Relaxed point defects in BaLu2O4 (Pnma)

Each is one defect in a periodic cell, named by the atoms that it adds and removes. Nearby atoms may have rearranged, and its site needn't be the most stable one. Unless it was free, the lattice is the bulk crystal's, which may come from another functional.

F in place of one O atom (Ba24FLu48O95, charge +1), relaxed in r2SCAN:
168
Lattice="-10.2992 -10.1357 0 10.2992 -10.1357 0 0 -10.1357 11.9304" pbc="T T T"
O 1.174 -17.736 0.207
O 1.173 -14.354 0.203
O -9.124 -10.981 0.207
O 1.169 -10.98 0.205
O 1.168 -7.601 0.205
O 1.173 -4.228 0.204
O -5.86 -14.361 0.877
O 4.438 -14.356 0.877
O -5.86 -10.985 0.893
O 4.435 -10.977 0.875
O -5.861 -7.598 0.892
O 4.434 -7.605 0.875
Lu -0.803 -17.736 1.287
Lu -4.401 -16.053 1.31
Lu -0.803 -14.358 1.286
Lu -4.383 -12.678 1.296
Lu 5.899 -12.664 1.311
Lu -0.805 -10.981 1.285
Lu 9.498 -10.982 1.286
Lu -4.403 -9.291 1.315
Lu 5.9 -9.291 1.311
Lu -0.806 -7.602 1.286
Lu -4.387 -5.904 1.296
Lu -0.804 -4.222 1.286
O -2.99 -17.738 1.833
Ba 2.534 -16.036 1.772
O -2.988 -14.363 1.844
O 7.31 -14.356 1.844
Ba -7.763 -12.682 1.773
Ba 2.542 -12.661 1.794
O 7.311 -10.98 1.833
Ba -7.764 -9.291 1.795
Ba 2.539 -9.291 1.797
Ba 2.541 -5.921 1.793
O -2.994 -10.981 1.855
O -2.995 -7.601 1.855
O -0.192 -19.426 2.594
O -0.185 -16.05 2.598
O -0.2 -12.669 2.6
O -0.201 -9.291 2.598
O -0.2 -5.913 2.6
O -0.186 -2.532 2.598
O -5.346 -16.056 3.363
O 4.954 -16.026 3.354
O -5.343 -12.692 3.354
O 4.953 -12.662 3.363
O -5.368 -9.291 3.395
O 4.956 -9.292 3.363
O -8.137 -14.36 4.123
O 2.162 -14.358 4.123
O 2.16 -10.979 4.126
O 2.16 -7.603 4.125
O 2.18 -21.1 4.154
Ba -2.619 -19.428 4.164
O 2.18 -17.753 4.155
Ba -2.608 -16.054 4.166
Ba 7.702 -16.044 4.176
Ba -2.596 -12.675 4.176
Ba 7.69 -12.665 4.167
Ba -2.608 -9.292 4.155
Lu 0.753 -22.808 4.649
Lu 0.728 -19.426 4.642
Lu 4.364 -17.648 4.594
Lu 0.752 -12.667 4.645
Lu -5.934 -11.069 4.595
Lu 0.748 -9.291 4.648
Lu 0.754 -5.916 4.644
Lu -5.952 -17.747 4.677
Lu 0.754 -16.046 4.65
Lu -5.956 -14.395 4.681
Lu 4.342 -14.323 4.681
Lu 4.349 -10.972 4.678
O -0.712 -21.116 5.082
O -0.712 -17.738 5.083
O -0.71 -14.362 5.081
O 9.589 -14.357 5.081
O -0.721 -10.98 5.087
O -0.721 -7.602 5.086
O -3.975 -21.117 5.76
O 6.261 -17.78 5.755
O -3.976 -17.738 5.759
O -3.983 -14.356 5.756
O 6.316 -14.364 5.756
O -4.038 -10.938 5.755
F 3.945 -19.426 6.18
O -6.316 -16.052 6.169
O 3.974 -16.056 6.154
O -6.323 -12.661 6.155
O 3.984 -12.665 6.17
O 3.987 -9.291 6.171
O 0.751 -19.426 6.845
O -9.578 -16.05 6.847
O 0.721 -12.667 6.847
O 0.724 -9.29 6.849
O 0.721 -22.807 6.851
O 0.72 -16.046 6.852
Lu 5.943 -16.045 7.247
Lu -4.354 -12.673 7.249
Lu -0.748 -24.495 7.278
Lu -0.751 -21.117 7.277
Lu -4.339 -19.426 7.251
Lu 6.07 -19.426 7.291
Lu -0.752 -17.735 7.278
Lu -4.338 -16.053 7.25
Lu -0.749 -14.357 7.278
Lu 5.962 -12.666 7.251
Lu -0.719 -10.988 7.286
Lu -0.72 -7.591 7.285
O -2.153 -22.806 7.802
Ba 2.58 -21.147 7.795
O -2.149 -19.426 7.802
Ba -7.673 -17.744 7.763
Ba 2.579 -17.706 7.796
O 8.135 -16.062 7.784
O -2.154 -16.047 7.803
Ba -7.689 -14.373 7.758
Ba 2.608 -14.343 7.76
O -2.163 -12.654 7.784
Ba 2.626 -10.972 7.764
O -2.148 -9.29 7.823
O 5.331 -21.093 8.536
O 5.33 -17.76 8.536
O -4.946 -21.116 8.565
O -4.946 -17.737 8.565
O -4.955 -14.352 8.554
O 5.343 -14.365 8.554
O 0.204 -27.872 9.335
O 0.196 -24.497 9.33
O 0.209 -21.117 9.325
O 0.207 -17.736 9.326
O 0.194 -14.357 9.331
O 0.205 -10.981 9.336
Ba -2.539 -24.495 10.128
O 2.99 -22.798 10.07
Ba -2.539 -21.114 10.13
O -7.301 -19.427 10.094
O 2.988 -19.427 10.076
Ba -2.54 -17.74 10.132
O 2.988 -16.055 10.072
O -7.304 -16.047 10.092
Ba -2.539 -14.36 10.129
O 2.996 -12.671 10.092
Ba 7.773 -21.123 10.151
Ba 7.772 -17.731 10.151
Lu 0.809 -26.184 10.642
Lu 4.402 -24.491 10.609
Lu 0.804 -22.808 10.646
Lu -5.894 -21.116 10.618
Lu 4.405 -21.111 10.614
Lu -9.485 -19.425 10.647
Lu -5.894 -17.739 10.616
Lu 4.405 -17.743 10.613
Lu 0.8 -16.046 10.648
Lu 4.402 -14.361 10.61
Lu 0.81 -12.671 10.643
Lu 0.803 -19.426 10.651
O -4.429 -22.809 11.04
O 5.865 -22.799 11.037
O 5.872 -19.427 11.036
O 5.865 -16.055 11.036
O -4.431 -16.045 11.04
O -4.431 -19.427 11.057
O -1.167 -26.182 11.724
O -1.174 -22.806 11.723
O -1.173 -19.427 11.723
O 9.135 -19.427 11.723
O -1.176 -16.048 11.724
O -1.166 -12.671 11.724
